Relaxed structures: Fm-3m Pb(111) on Fm-3m GeTe(100)

5 cells of Pb(111) on 3 of GeTe(100), with [1-21] along [001]; the film is strained by +1.7% and −2.2% in the plane and +0.6% along its normal. The learned potential PET-MAD placed the film on the substrate, for up to three pairs of terminations. DFT then relaxed up to 6 Å on each side of the interface, with the rest of the substrate held and the rest of the film rigid, and the same atoms of each slab alone.

The interface (Ge24Pb25Te24), relaxed in r2SCAN+rVV10:
73
Lattice="4.2036 4.2036 0 -8.4071 4.2036 0 0 0 50.4" pbc="T T F"
Te -4.203 4.084 7.515
Te 0.001 4.084 7.515
Te -4.203 8.287 7.515
Ge -2.101 2.268 7.687
Ge 2.103 2.268 7.687
Ge -2.101 6.472 7.687
Ge -0.004 0.091 10.35
Ge -4.208 4.295 10.35
Ge -0.004 4.295 10.35
Te -2.101 2.001 10.469
Te -6.305 6.205 10.469
Te -2.101 6.205 10.469
Te 0 0 13.492
Ge -2.102 2.102 13.492
Ge 2.102 2.102 13.492
Te -4.204 4.204 13.492
Te 0 4.204 13.492
Ge -2.102 6.305 13.492
Ge 0 0 16.464
Te -2.102 2.102 16.464
Te 2.102 2.102 16.464
Ge -4.204 4.204 16.464
Ge 0 4.204 16.464
Te -2.102 6.305 16.464
Te 0 0 19.437
Ge -2.102 2.102 19.437
Ge 2.102 2.102 19.437
Te -4.204 4.204 19.437
Te 0 4.204 19.437
Ge -2.102 6.305 19.437
Ge 0 0 22.409
Te -2.102 2.102 22.409
Te 2.102 2.102 22.409
Ge -4.204 4.204 22.409
Ge 0 4.204 22.409
Te -2.102 6.305 22.409
Ge -2.088 2.247 25.434
Ge 2.108 2.256 25.41
Te -4.21 4.169 25.43
Te -0.01 4.165 25.426
Ge -2.098 6.465 25.385
Te -4.215 8.368 25.414
Te -2.11 2.058 28.338
Ge -4.18 4.398 28.322
Te -6.321 6.265 28.335
Te -2.116 6.267 28.307
Ge 0.022 0.194 28.402
Ge 0.029 4.406 28.374
Pb -0.423 0.535 31.491
Pb -3.01 3.093 31.48
Pb 0.354 3.937 31.502
Pb -5.486 5.606 31.485
Pb -2.131 6.472 31.51
Pb 1.072 1.989 34.25
Pb 1.879 5.359 34.243
Pb -4.825 3.681 34.321
Pb -1.488 4.504 34.288
Pb -3.986 7.039 34.279
Pb -0.769 2.64 37.097
Pb 2.593 3.481 37.097
Pb -6.654 4.322 37.097
Pb -3.292 5.162 37.097
Pb 0.071 6.003 37.097
Pb -0.183 0.708 40.032
Pb -2.705 3.231 40.032
Pb 0.657 4.071 40.032
Pb -5.227 5.753 40.032
Pb -1.865 6.593 40.032
Pb -2.118 1.292 42.802
Pb 1.245 2.133 42.802
Pb -4.64 3.814 42.802
Pb -1.277 4.655 42.802
Pb -3.799 7.177 42.802

The strained slab of Fm-3m Pb(111) alone (Pb25), relaxed in r2SCAN+rVV10:
25
Lattice="4.2036 4.2036 0 -8.4071 4.2036 0 0 0 25.6" pbc="T T F"
Pb -0.489 0.511 7.264
Pb -3.011 3.033 7.264
Pb 0.352 3.873 7.264
Pb -5.532 5.555 7.264
Pb -2.17 6.396 7.264
Pb 0.984 1.932 9.94
Pb -4.902 3.613 9.94
Pb -1.539 4.454 9.94
Pb 1.824 5.295 9.94
Pb -4.061 6.976 9.94
Pb -0.861 2.607 12.79
Pb 2.502 3.448 12.79
Pb -6.746 4.288 12.79
Pb -3.383 5.129 12.79
Pb -0.02 5.97 12.79
Pb -0.274 0.675 15.726
Pb -2.796 3.197 15.726
Pb 0.566 4.038 15.726
Pb -5.319 5.72 15.726
Pb -1.956 6.56 15.726
Pb -2.209 1.259 18.495
Pb 1.154 2.1 18.495
Pb -4.731 3.781 18.495
Pb -1.368 4.622 18.495
Pb -3.89 7.144 18.495
